Relaxed crystal structures

LiPmCu2As2 (P-3m1), relaxed in r2SCAN:
{"group": "P-3m1", "cell": {"a": 4.134, "c": 6.852}, "sites": [["Li", "1a", 0, 0, 0], ["Pm", "1b", 0, 0, 0.5], ["Cu", "2d", "1/3", "2/3", 0.1625], ["As", "2d", "1/3", "2/3", 0.7666]]}

NaLiZn2Bi2 (P-3m1), relaxed in r2SCAN:
{"group": "P-3m1", "cell": {"a": 4.554, "c": 8.107}, "sites": [["Li", "1a", 0, 0, 0], ["Na", "1b", 0, 0, 0.5], ["Zn", "2d", "1/3", "2/3", 0.134], ["Bi", "2d", "1/3", "2/3", 0.7576]]}

NaLiHg2As2 (P-3m1), relaxed in r2SCAN:
{"group": "P-3m1", "cell": {"a": 4.465, "c": 7.895}, "sites": [["Li", "1a", 0, 0, 0], ["Na", "1b", 0, 0, 0.5], ["Hg", "2d", "1/3", "2/3", 0.1874], ["As", "2d", "1/3", "2/3", 0.7462]]}

KLiHg2As2 (P-3m1), relaxed in r2SCAN:
{"group": "P-3m1", "cell": {"a": 4.496, "c": 8.541}, "sites": [["K", "1a", 0, 0, 0], ["Li", "1b", 0, 0, 0.5], ["Hg", "2d", "1/3", "2/3", 0.3283], ["As", "2d", "1/3", "2/3", 0.7299]]}

KLiCd2As2 (P-3m1), relaxed in r2SCAN:
{"group": "P-3m1", "cell": {"a": 4.52, "c": 8.213}, "sites": [["K", "1a", 0, 0, 0], ["Li", "1b", 0, 0, 0.5], ["Cd", "2d", "1/3", "2/3", 0.3519], ["As", "2d", "1/3", "2/3", 0.7224]]}

KLiCd2Bi2 (P-3m1), relaxed in r2SCAN:
{"group": "P-3m1", "cell": {"a": 4.873, "c": 8.777}, "sites": [["Li", "1a", 0, 0, 0], ["K", "1b", 0, 0, 0.5], ["Cd", "2d", "1/3", "2/3", 0.1304], ["Bi", "2d", "1/3", "2/3", 0.7658]]}

KLiZn2Bi2 (P-3m1), relaxed in r2SCAN:
{"group": "P-3m1", "cell": {"a": 4.591, "c": 8.838}, "sites": [["Li", "1a", 0, 0, 0], ["K", "1b", 0, 0, 0.5], ["Zn", "2d", "1/3", "2/3", 0.1271], ["Bi", "2d", "1/3", "2/3", 0.7799]]}

RbLiCd2Bi2 (P-3m1), relaxed in r2SCAN:
{"group": "P-3m1", "cell": {"a": 4.888, "c": 9.138}, "sites": [["Li", "1a", 0, 0, 0], ["Rb", "1b", 0, 0, 0.5], ["Cd", "2d", "1/3", "2/3", 0.126], ["Bi", "2d", "1/3", "2/3", 0.776]]}

CsLiCd2Bi2 (P-3m1), relaxed in r2SCAN:
{"group": "P-3m1", "cell": {"a": 4.909, "c": 9.505}, "sites": [["Li", "1a", 0, 0, 0], ["Cs", "1b", 0, 0, 0.5], ["Cd", "2d", "1/3", "2/3", 0.1219], ["Bi", "2d", "1/3", "2/3", 0.7858]]}

RbLiHg2Sb2 (P-3m1), relaxed in r2SCAN:
{"group": "P-3m1", "cell": {"a": 4.763, "c": 9.279}, "sites": [["Li", "1a", 0, 0, 0], ["Rb", "1b", 0, 0, 0.5], ["Hg", "2d", "1/3", "2/3", 0.1535], ["Sb", "2d", "1/3", "2/3", 0.7783]]}

RbLiCd2Bi2 (P-3m1), relaxed in PBEsol:
{"group": "P-3m1", "cell": {"a": 4.825, "c": 9.027}, "sites": [["Li", "1a", 0, 0, 0], ["Rb", "1b", 0, 0, 0.5], ["Cd", "2d", "1/3", "2/3", 0.1233], ["Bi", "2d", "1/3", "2/3", 0.7733]]}
